Relaxed crystal structures

Li2MgNb4O8 (P2/m), relaxed in r2SCAN:
{"group": "P2/m", "cell": {"a": 5.019, "b": 2.917, "c": 10.522, "beta": 89.37}, "sites": [["Li", "1a", 0, 0, 0], ["Li", "1e", 0.5, 0.5, 0], ["Mg", "1c", 0, 0, 0.5], ["Nb", "2m", 0.658, 0, 0.2514], ["Nb", "2n", 0.1617, 0.5, 0.2446], ["O", "2m", 0.3326, 0, 0.1209], ["O", "2m", 0.3113, 0, 0.3685], ["O", "2n", 0.8262, 0.5, 0.1237], ["O", "2n", 0.8396, 0.5, 0.378]]}

LiMgNb3O6 (P6322), relaxed in r2SCAN:
{"group": "P6_322", "cell": {"a": 5.035, "c": 10.557}, "sites": [["Li", "2b", 0, 0, 0.25], ["Mg", "2c", "1/3", "2/3", 0.25], ["Nb", "6g", 0.3341, 0, 0], ["O", "12i", 0.662, -0.0128, 0.1252]]}

Li2BeNb4O8 (R-3m), relaxed in r2SCAN:
{"group": "R-3m", "cell": {"a": 5.813, "c": 30.562}, "sites": [["Li", "3a", 0, 0, 0], ["Li", "9e", 0.5, 0, 0], ["Be", "6c", 0, 0, 0.1545], ["Nb", "6c", 0, 0, 0.4218], ["Nb", "18h", 0.8337, 0.1663, 0.0843], ["O", "6c", 0, 0, 0.2916], ["O", "6c", 0, 0, 0.2059], ["O", "18h", 0.1695, 0.8305, 0.0422], ["O", "18h", 0.1507, 0.8493, 0.1285]]}

Li2MgTa2Nb2O8 (P2/m), relaxed in r2SCAN:
{"group": "P2/m", "cell": {"a": 5.004, "b": 2.91, "c": 10.529, "beta": 89.34}, "sites": [["Li", "1a", 0, 0, 0], ["Li", "1e", 0.5, 0.5, 0], ["Mg", "1c", 0, 0, 0.5], ["Ta", "2m", 0.6552, 0, 0.2515], ["Nb", "2n", 0.1625, 0.5, 0.245], ["O", "2m", 0.3363, 0, 0.1208], ["O", "2m", 0.3152, 0, 0.3697], ["O", "2n", 0.8216, 0.5, 0.1238], ["O", "2n", 0.8344, 0.5, 0.3784]]}

Na2MgNb4O8 (P2/m), relaxed in r2SCAN:
{"group": "P2/m", "cell": {"a": 5.068, "b": 2.944, "c": 11.055, "beta": 89.27}, "sites": [["Na", "1a", 0, 0, 0], ["Na", "1e", 0.5, 0.5, 0], ["Mg", "1c", 0, 0, 0.5], ["Nb", "2m", 0.6579, 0, 0.2645], ["Nb", "2n", 0.1618, 0.5, 0.2579], ["O", "2m", 0.3331, 0, 0.1413], ["O", "2m", 0.3101, 0, 0.375], ["O", "2n", 0.8265, 0.5, 0.1441], ["O", "2n", 0.8404, 0.5, 0.3843]]}

Li2MgTa2Nb2O8 (Pm), relaxed in r2SCAN:
{"group": "Pm", "cell": {"a": 5.007, "b": 2.911, "c": 10.544, "beta": 89.37}, "sites": [["Li", "1a", 0, 0, 0], ["Li", "1b", 0.5001, 0.5, -0.0001], ["Mg", "1a", 0.0004, 0, 0.5006], ["Ta", "1a", 0.6577, 0, 0.2514], ["Ta", "1b", 0.1616, 0.5, 0.2452], ["Nb", "1a", 0.3421, 0, 0.749], ["Nb", "1b", 0.8385, 0.5, 0.7557], ["O", "1a", 0.3324, 0, 0.1208], ["O", "1a", 0.3121, 0, 0.3696], ["O", "1b", 0.8262, 0.5, 0.1233], ["O", "1b", 0.8386, 0.5, 0.3788], ["O", "1a", 0.6675, 0, 0.8794], ["O", "1a", 0.6887, 0, 0.632], ["O", "1b", 0.174, 0.5, 0.8766], ["O", "1b", 0.1607, 0.5, 0.6224]]}

Li2CaNb4O8 (P2/m), relaxed in r2SCAN:
{"group": "P2/m", "cell": {"a": 5.022, "b": 2.949, "c": 11.057, "beta": 89.82}, "sites": [["Li", "1a", 0, 0, 0], ["Li", "1e", 0.5, 0.5, 0], ["Ca", "1c", 0, 0, 0.5], ["Nb", "2m", 0.6609, 0, 0.2372], ["Nb", "2n", 0.1642, 0.5, 0.2339], ["O", "2m", 0.3315, 0, 0.1154], ["O", "2m", 0.3237, 0, 0.3505], ["O", "2n", 0.8283, 0.5, 0.1172], ["O", "2n", 0.8333, 0.5, 0.3565]]}

Li2MgNb4O8 (R-3m), relaxed in r2SCAN:
{"group": "R-3m", "cell": {"a": 5.83, "c": 32.658}, "sites": [["Li", "3a", 0, 0, 0], ["Li", "9e", 0.5, 0, 0], ["Mg", "6c", 0, 0, 0.1561], ["Nb", "6c", 0, 0, 0.4152], ["Nb", "18h", 0.8334, 0.1666, 0.0792], ["O", "6c", 0, 0, 0.2943], ["O", "6c", 0, 0, 0.2145], ["O", "18h", 0.1684, 0.8316, 0.0395], ["O", "18h", 0.16, 0.84, 0.1202]]}

NbSiN3 (C2/m), relaxed in r2SCAN:
{"group": "C2/m", "cell": {"a": 12.624, "b": 3.036, "c": 5.789, "beta": 102.44}, "sites": [["Si", "4i", 0.087, 0, 0.7829], ["Nb", "4i", 0.3487, 0, 0.697], ["N", "4i", 0.1545, 0, 0.0811], ["N", "4i", 0.4862, 0, 0.252], ["N", "4i", 0.8304, 0, 0.4227]]}

Li2MgNb4O8 (P2/m), relaxed in r2SCAN:
{"group": "P2/m", "cell": {"a": 5.01, "b": 2.91, "c": 10.761, "beta": 81.49}, "sites": [["Li", "1a", 0, 0, 0], ["Li", "1e", 0.5, 0.5, 0], ["Mg", "1f", 0, 0.5, 0.5], ["Nb", "2m", 0.5886, 0, 0.2503], ["Nb", "2n", 0.0883, 0.5, 0.2402], ["O", "2m", 0.2986, 0, 0.1204], ["O", "2m", 0.197, 0, 0.3725], ["O", "2n", 0.7897, 0.5, 0.1212], ["O", "2n", 0.7313, 0.5, 0.3674]]}
